Relaxed structures: R-3 ZnTiO3(10-14) on P63mc AlN(10-10)

2 cells of ZnTiO3(10-14) on 5 of AlN(10-10), with [1-210] along [0001]; the film is strained by +4.1% and −1.9% in the plane and −1.3% along its normal. The learned potential PET-MAD placed the film on the substrate, for up to three pairs of terminations. DFT then relaxed up to 6 Å on each side of the interface, with the rest of the substrate held and the rest of the film rigid, and the same atoms of each slab alone.

The interface (70 Al, 70 N, 84 O, 28 Ti and 28 Zn atoms), relaxed in r2SCAN+rVV10:
280
Lattice="0 4.9718 0 -15.5079 0 0 0 0 50.4" pbc="T T F"
N -12.408 3.088 6.808
N -9.306 3.088 6.808
N -6.205 3.088 6.808
N -3.103 3.088 6.808
N -0.002 3.088 6.808
Al -12.409 4.838 7.005
Al -9.308 4.838 7.005
Al -6.206 4.838 7.005
Al -3.104 4.838 7.005
Al -0.003 4.838 7.005
N -13.96 0.605 7.638
N -10.858 0.605 7.638
N -7.757 0.605 7.638
N -4.655 0.605 7.638
N -1.553 0.605 7.638
Al -13.958 2.504 7.575
Al -10.856 2.504 7.575
Al -7.755 2.504 7.575
Al -4.653 2.504 7.575
Al -1.552 2.504 7.575
N -13.958 3.065 9.448
N -10.857 3.065 9.448
N -7.755 3.065 9.448
N -4.654 3.065 9.448
N -1.552 3.065 9.448
Al -13.958 4.949 9.484
Al -10.857 4.949 9.484
Al -7.755 4.949 9.484
Al -4.654 4.949 9.484
Al -1.552 4.949 9.484
N -12.408 0.586 10.334
N -9.306 0.586 10.334
N -6.205 0.586 10.334
N -3.103 0.586 10.334
N -0.002 0.586 10.334
Al -12.407 2.49 10.33
Al -9.306 2.49 10.33
Al -6.204 2.49 10.33
Al -3.103 2.49 10.33
Al -0.001 2.49 10.33
N -12.406 3.066 12.129
N -9.305 3.066 12.129
N -6.203 3.066 12.129
N -3.102 3.066 12.129
N 0 3.066 12.129
Al -12.406 4.963 12.129
Al -9.305 4.963 12.129
Al -6.203 4.963 12.129
Al -3.102 4.963 12.129
Al 0 4.963 12.129
N -13.957 0.58 13.024
N -10.855 0.58 13.024
N -7.754 0.58 13.024
N -4.652 0.58 13.024
N -1.551 0.58 13.024
Al -13.957 2.478 13.024
Al -10.855 2.478 13.024
Al -7.754 2.478 13.024
Al -4.652 2.478 13.024
Al -1.551 2.478 13.024
N -13.957 3.066 14.815
N -10.855 3.066 14.815
N -7.754 3.066 14.815
N -4.652 3.066 14.815
N -1.551 3.066 14.815
Al -13.957 4.963 14.815
Al -10.855 4.963 14.815
Al -7.754 4.963 14.815
Al -4.652 4.963 14.815
Al -1.551 4.963 14.815
N -12.406 0.58 15.71
N -9.305 0.58 15.71
N -6.203 0.58 15.71
N -3.102 0.58 15.71
N 0 0.58 15.71
Al -12.406 2.478 15.71
Al -9.305 2.478 15.71
Al -6.203 2.478 15.71
Al -3.102 2.478 15.71
Al 0 2.478 15.71
N -12.406 3.066 17.501
N -9.305 3.066 17.501
N -6.203 3.066 17.501
N -3.102 3.066 17.501
N 0 3.066 17.501
Al -12.406 4.963 17.501
Al -9.305 4.963 17.501
Al -6.203 4.963 17.501
Al -3.102 4.963 17.501
Al 0 4.963 17.501
N -13.957 0.58 18.396
N -10.855 0.58 18.396
N -7.754 0.58 18.396
N -4.652 0.58 18.396
N -1.551 0.58 18.396
Al -13.957 2.478 18.396
Al -10.855 2.478 18.396
Al -7.754 2.478 18.396
Al -4.652 2.478 18.396
Al -1.551 2.478 18.396
Al -13.953 0.002 20.213
Al -10.875 0 20.172
N -13.964 3.072 20.186
N -10.871 3.079 20.171
N -7.727 3.079 20.163
N -4.662 3.056 20.198
N -1.56 3.06 20.194
Al -7.728 4.967 20.164
Al -4.659 4.96 20.221
Al -1.54 4.964 20.227
N -9.288 0.611 20.953
Al -9.296 2.491 21.003
N -15.502 0.576 21.144
N -12.399 0.592 21.102
N -6.209 0.57 21.144
Al -15.501 2.475 21.09
Al -12.417 2.49 21.092
Al -6.224 2.469 21.086
Al -3.107 2.461 21.063
N -3.109 0.559 21.167
Al -9.267 0.031 22.699
N -9.269 3.117 22.742
Al -12.339 0.023 22.943
N -3.152 3.027 22.875
N -12.402 3.091 22.884
N -6.229 3.057 22.913
N -0.019 3.072 22.862
Al -15.411 0 22.997
Al -3.118 4.93 23
Al -6.322 4.957 22.994
Al -4.698 2.336 23.582
Al -10.796 2.437 23.597
N -10.701 0.581 23.67
Al -1.549 2.449 23.706
N -7.886 0.636 23.787
Al -13.96 2.506 23.797
Al -7.837 2.499 23.773
N -4.75 0.528 23.9
N -13.854 0.647 23.867
N -1.511 0.57 23.883
O -10.543 3.094 25.196
O -1.947 3.197 25.257
O -14.315 3.33 25.331
O -7.841 3.39 25.328
Ti -9.456 4.745 25.448
Zn -13.067 4.769 25.808
Ti -1.573 0.042 25.878
Zn -5.025 4.969 25.903
O -3.193 0.732 26.065
O -11.253 0.429 26.196
O -8.917 1.071 26.602
O -4.558 3.122 26.62
Zn -7.328 2.199 26.704
Ti -10.753 2.121 26.783
Zn -14.567 2.18 26.758
Ti -2.822 2.496 26.8
O -0.882 1.403 26.881
O -12.416 2.864 27.097
O -5.979 0.827 27.552
O -9.633 3.516 27.628
O -13.727 0.65 27.716
O -1.905 3.89 27.663
O -6.872 3.164 28.428
O -3.28 1.685 28.522
O -14.64 3.085 28.585
O -10.98 1.506 28.713
Ti -5.019 2.355 28.711
Ti -12.659 2.287 28.876
Zn -8.837 2.315 28.966
Zn -0.911 2.358 28.963
Zn -10.536 4.608 28.98
Ti -6.546 4.835 29.182
Zn -2.716 4.831 29.204
Ti -14.292 4.796 29.258
O -8.196 0.575 29.513
O -4.633 4.009 29.455
O -0.518 0.524 29.568
O -12.357 3.943 29.606
O -5.576 1.38 30.192
O -13.378 1.279 30.326
O -9.52 3.329 30.474
O -1.795 3.286 30.453
O -10.471 0.665 31.174
O -2.717 0.665 31.174
O -14.601 4.077 31.167
O -6.847 4.077 31.167
Zn -12.323 4.838 31.531
Ti -8.544 4.797 31.453
Zn -4.569 4.838 31.531
Ti -0.79 4.797 31.453
Zn -14.106 2.281 31.878
Zn -6.352 2.281 31.878
Ti -10.129 2.321 31.956
Ti -2.375 2.321 31.956
O -8.204 1.482 32.237
O -0.45 1.482 32.237
O -11.826 3.043 32.245
O -4.072 3.043 32.245
O -9.147 3.836 32.975
O -1.393 3.836 32.975
O -13.118 0.797 33.114
O -5.365 0.797 33.114
O -10.438 1.591 33.847
O -2.684 1.591 33.847
O -14.062 3.151 33.854
O -6.308 3.151 33.854
Ti -12.135 2.312 34.133
Ti -4.381 2.312 34.133
Zn -8.16 2.352 34.211
Zn -0.406 2.352 34.211
Ti -13.72 4.807 34.636
Zn -9.943 4.767 34.558
Ti -5.966 4.807 34.636
Zn -2.189 4.767 34.558
O -15.417 0.557 34.925
O -7.663 0.557 34.925
O -11.795 3.968 34.917
O -4.041 3.968 34.917
O -12.738 1.35 35.655
O -4.984 1.35 35.655
O -8.955 3.283 35.795
O -1.201 3.283 35.795
O -9.899 0.665 36.534
O -2.145 0.665 36.534
O -14.029 4.077 36.527
O -6.275 4.077 36.527
Ti -7.972 4.797 36.813
Ti -0.218 4.797 36.813
Zn -11.751 4.838 36.891
Zn -3.997 4.838 36.891
Zn -13.534 2.281 37.238
Zn -5.78 2.281 37.238
Ti -9.557 2.321 37.317
Ti -1.803 2.321 37.317
O -15.386 1.482 37.598
O -7.632 1.482 37.598
O -11.254 3.043 37.606
O -3.5 3.043 37.606
O -8.575 3.836 38.335
O -0.821 3.836 38.335
O -12.56 0.84 38.484
O -4.806 0.84 38.484
O -9.86 1.615 39.228
O -2.106 1.615 39.228
O -13.514 3.192 39.256
O -5.76 3.192 39.256
Ti -11.566 2.347 39.476
Ti -3.812 2.347 39.476
Zn -15.36 2.424 39.623
Zn -7.606 2.424 39.623
Zn -9.302 4.83 39.864
Zn -1.548 4.83 39.864
Ti -13.217 4.855 40.035
Ti -5.463 4.855 40.035
O -11.2 4.015 40.19
O -3.446 4.015 40.19
O -14.891 0.643 40.321
O -7.137 0.643 40.321
O -12.089 1.368 41.042
O -4.336 1.368 41.042
O -8.505 3.45 41.113
O -0.751 3.45 41.113
O -13.421 4.208 41.887
O -5.667 4.208 41.887
Zn -11.042 4.918 42.041
Zn -3.288 4.918 42.041
O -9.28 0.888 42.237
O -1.526 0.888 42.237
Ti -15.131 0.046 42.363
Ti -7.377 0.046 42.363
Zn -12.848 2.479 42.517
Zn -5.094 2.479 42.517
Ti -9.13 2.713 42.675
Ti -1.377 2.713 42.675
O -10.89 3.199 42.945
O -3.136 3.199 42.945
O -14.437 1.518 43.034
O -6.683 1.518 43.034
O -8.057 3.848 43.63
O -0.303 3.848 43.63

The strained slab of R-3 ZnTiO3(10-14) alone (84 O, 28 Ti and 28 Zn atoms), relaxed in r2SCAN+rVV10:
140
Lattice="0 4.9718 0 -15.5079 0 0 0 0 32" pbc="T T F"
O -2.423 3.155 6.759
O -9.888 3.256 6.765
O -3.545 0.492 7.402
O -10.937 0.567 7.405
O -15.254 3.849 7.435
O -7.21 4.077 7.459
Ti -1.405 4.421 7.698
Ti -8.972 4.563 7.737
Zn -5.208 4.629 7.885
Ti -2.979 2.055 8.056
Ti -10.531 2.203 8.07
Zn -12.511 4.741 8.116
O -1.117 1.259 8.306
Zn -14.853 2.193 8.297
Zn -6.907 2.311 8.307
O -8.665 1.388 8.364
O -12.335 2.888 8.428
O -4.783 2.816 8.468
O -13.701 0.754 9.276
O -1.957 3.643 9.281
O -9.592 3.736 9.267
O -5.958 0.717 9.397
O -10.934 1.508 10.086
O -3.224 1.484 10.116
O -14.62 3.068 10.162
O -6.886 3.059 10.215
Ti -12.617 2.239 10.338
Ti -4.894 2.212 10.386
Zn -1.08 2.236 10.462
Zn -8.736 2.253 10.493
Zn -10.435 4.705 10.826
Zn -2.757 4.66 10.792
Ti -14.279 4.73 10.881
Ti -6.513 4.731 10.914
O -12.315 3.91 11.084
O -4.584 3.882 11.148
O -8.229 0.478 11.182
O -0.447 0.494 11.15
O -13.263 1.273 11.866
O -5.524 1.261 11.922
O -9.502 3.229 12.062
O -1.739 3.237 12.067
O -10.434 0.61 12.784
O -2.68 0.61 12.784
O -14.565 4.022 12.777
O -6.811 4.022 12.777
Ti -8.508 4.743 13.063
Ti -0.754 4.743 13.063
Zn -12.287 4.783 13.141
Zn -4.532 4.783 13.141
Zn -14.07 2.227 13.488
Zn -6.316 2.227 13.488
Ti -10.092 2.267 13.566
Ti -2.339 2.267 13.566
O -8.168 1.428 13.847
O -0.414 1.428 13.847
O -11.79 2.989 13.855
O -4.036 2.989 13.855
O -9.111 3.781 14.585
O -1.357 3.781 14.585
O -13.082 0.743 14.725
O -5.328 0.743 14.725
O -10.402 1.537 15.457
O -2.648 1.537 15.457
O -14.025 3.096 15.464
O -6.271 3.096 15.464
Ti -12.099 2.257 15.743
Ti -4.345 2.257 15.743
Zn -8.123 2.297 15.821
Zn -0.369 2.297 15.821
Zn -9.907 4.713 16.168
Zn -2.153 4.713 16.168
Ti -13.683 4.753 16.246
Ti -5.929 4.753 16.246
O -15.381 0.503 16.535
O -7.627 0.503 16.535
O -11.759 3.914 16.527
O -4.005 3.914 16.527
O -12.701 1.296 17.265
O -4.947 1.296 17.265
O -8.919 3.229 17.405
O -1.165 3.229 17.405
O -9.862 0.61 18.144
O -2.108 0.61 18.144
O -13.992 4.022 18.137
O -6.239 4.022 18.137
Ti -7.936 4.743 18.424
Ti -0.182 4.743 18.424
Zn -11.714 4.783 18.501
Zn -3.96 4.783 18.501
Zn -13.498 2.227 18.848
Zn -5.744 2.227 18.848
Ti -9.52 2.267 18.927
Ti -1.766 2.267 18.927
O -15.35 1.428 19.207
O -7.596 1.428 19.207
O -11.217 2.989 19.216
O -3.463 2.989 19.216
O -8.538 3.781 19.945
O -0.784 3.781 19.945
O -12.524 0.786 20.094
O -4.77 0.786 20.094
O -9.824 1.561 20.838
O -2.07 1.561 20.838
O -13.478 3.138 20.866
O -5.724 3.138 20.866
Ti -11.529 2.293 21.086
Ti -3.775 2.293 21.086
Zn -15.323 2.37 21.233
Zn -7.569 2.37 21.233
Zn -9.265 4.776 21.474
Zn -1.511 4.776 21.474
Ti -13.18 4.801 21.645
Ti -5.426 4.801 21.645
O -11.164 3.961 21.8
O -3.41 3.961 21.8
O -14.854 0.588 21.931
O -7.1 0.588 21.931
O -12.053 1.314 22.652
O -4.299 1.314 22.652
O -8.468 3.396 22.723
O -0.715 3.396 22.723
O -13.384 4.154 23.497
O -5.63 4.154 23.497
Zn -11.006 4.864 23.651
Zn -3.252 4.864 23.651
O -9.244 0.834 23.847
O -1.49 0.834 23.847
Ti -15.095 4.963 23.973
Ti -7.341 4.963 23.973
Zn -12.812 2.425 24.127
Zn -5.058 2.425 24.127
Ti -9.094 2.658 24.285
Ti -1.34 2.658 24.285
O -14.4 1.464 24.644
O -6.646 1.464 24.644
O -10.854 3.145 24.555
O -3.1 3.145 24.555
O -8.02 3.794 25.24
O -0.267 3.794 25.24
